Relaxed structures: MgPd5AlGa

In MgPd5AlGa, every Mg atom was replaced by Ca, Ag or Cd. Each began in the structure of MgPd5AlGa, and the atoms and the lattice relaxed within its symmetry.

MgPd5AlGa (I4mm), relaxed in PBEsol (VASP):
{"group": "I4mm", "cell": {"a": 4.068, "c": 14.062}, "sites": [["Al", "2a", 0, 0, 0.252], ["Ga", "2a", 0, 0, 0.7481], ["Mg", "2a", 0, 0, 0.9998], ["Pd", "2a", 0, 0, 0.5002], ["Pd", "4b", 0, 0.5, 0.138], ["Pd", "4b", 0, 0.5, 0.3619]]}

MgPd5AlGa (I4mm), relaxed in MS0 (VASP):
{"group": "I4mm", "cell": {"a": 4.058, "c": 14.092}, "sites": [["Al", "2a", 0, 0, 0.2519], ["Ga", "2a", 0, 0, 0.7479], ["Mg", "2a", 0, 0, 0.9999], ["Pd", "2a", 0, 0, 0.5003], ["Pd", "4b", 0, 0.5, 0.1386], ["Pd", "4b", 0, 0.5, 0.3614]]}

CaPd5AlGa (I4mm), relaxed in PBEsol (VASP):
{"group": "I4mm", "cell": {"a": 4.114, "c": 14.615}, "sites": [["Al", "2a", 0, 0, 0.2525], ["Ca", "2a", 0, 0, 0.9999], ["Ga", "2a", 0, 0, 0.7478], ["Pd", "2a", 0, 0, 0.5002], ["Pd", "4b", 0, 0.5, 0.1444], ["Pd", "4b", 0, 0.5, 0.3555]]}

CaPd5AlGa (I4mm), relaxed in MS0 (VASP):
{"group": "I4mm", "cell": {"a": 4.117, "c": 14.739}, "sites": [["Al", "2a", 0, 0, 0.2525], ["Ca", "2a", 0, 0, 0], ["Ga", "2a", 0, 0, 0.7472], ["Pd", "2a", 0, 0, 0.5004], ["Pd", "4b", 0, 0.5, 0.1461], ["Pd", "4b", 0, 0.5, 0.3539]]}

AgPd5AlGa (I4mm), relaxed in PBEsol (VASP):
{"group": "I4mm", "cell": {"a": 4.114, "c": 13.737}, "sites": [["Ag", "2a", 0, 0, 0.9999], ["Al", "2a", 0, 0, 0.2505], ["Ga", "2a", 0, 0, 0.7495], ["Pd", "2a", 0, 0, 0.5003], ["Pd", "4b", 0, 0.5, 0.1386], ["Pd", "4b", 0, 0.5, 0.3614]]}

AgPd5AlGa (I4mm), relaxed in MS0 (VASP):
{"group": "I4mm", "cell": {"a": 4.097, "c": 13.87}, "sites": [["Ag", "2a", 0, 0, 0.9998], ["Al", "2a", 0, 0, 0.2505], ["Ga", "2a", 0, 0, 0.7493], ["Pd", "2a", 0, 0, 0.5005], ["Pd", "4b", 0, 0.5, 0.1395], ["Pd", "4b", 0, 0.5, 0.3605]]}

CdPd5AlGa (I4mm), relaxed in PBEsol (VASP):
{"group": "I4mm", "cell": {"a": 4.091, "c": 14.142}, "sites": [["Al", "2a", 0, 0, 0.2519], ["Cd", "2a", 0, 0, 0.9998], ["Ga", "2a", 0, 0, 0.7481], ["Pd", "2a", 0, 0, 0.5003], ["Pd", "4b", 0, 0.5, 0.14], ["Pd", "4b", 0, 0.5, 0.36]]}

CdPd5AlGa (I4mm), relaxed in MS0 (VASP):
{"group": "I4mm", "cell": {"a": 4.085, "c": 14.201}, "sites": [["Al", "2a", 0, 0, 0.2519], ["Cd", "2a", 0, 0, 0.9998], ["Ga", "2a", 0, 0, 0.748], ["Pd", "2a", 0, 0, 0.5004], ["Pd", "4b", 0, 0.5, 0.1408], ["Pd", "4b", 0, 0.5, 0.3591]]}

AgPd5AlGa (I4mm), held on the lattice of MgPd5AlGa, relaxed in r2SCAN (VASP):
{"group": "I4mm", "cell": {"a": 4.093, "c": 14.119}, "sites": [["Ag", "2a", 0, 0, 0.9998], ["Al", "2a", 0, 0, 0.2503], ["Ga", "2a", 0, 0, 0.7496], ["Pd", "2a", 0, 0, 0.5004], ["Pd", "4b", 0, 0.5, 0.1397], ["Pd", "4b", 0, 0.5, 0.3602]]}

AgPd5AlGa (I4mm), held on the lattice of MgPd5AlGa, relaxed in PBEsol (VASP):
{"group": "I4mm", "cell": {"a": 4.068, "c": 14.062}, "sites": [["Ag", "2a", 0, 0, 0.9997], ["Al", "2a", 0, 0, 0.2503], ["Ga", "2a", 0, 0, 0.7497], ["Pd", "2a", 0, 0, 0.5004], ["Pd", "4b", 0, 0.5, 0.1385], ["Pd", "4b", 0, 0.5, 0.3614]]}

AgPd5AlGa (I4mm), held on the lattice of MgPd5AlGa, relaxed in MS0 (VASP):
{"group": "I4mm", "cell": {"a": 4.06, "c": 14.083}, "sites": [["Ag", "2a", 0, 0, 0.9997], ["Al", "2a", 0, 0, 0.2503], ["Ga", "2a", 0, 0, 0.7496], ["Pd", "2a", 0, 0, 0.5006], ["Pd", "4b", 0, 0.5, 0.1394], ["Pd", "4b", 0, 0.5, 0.3606]]}
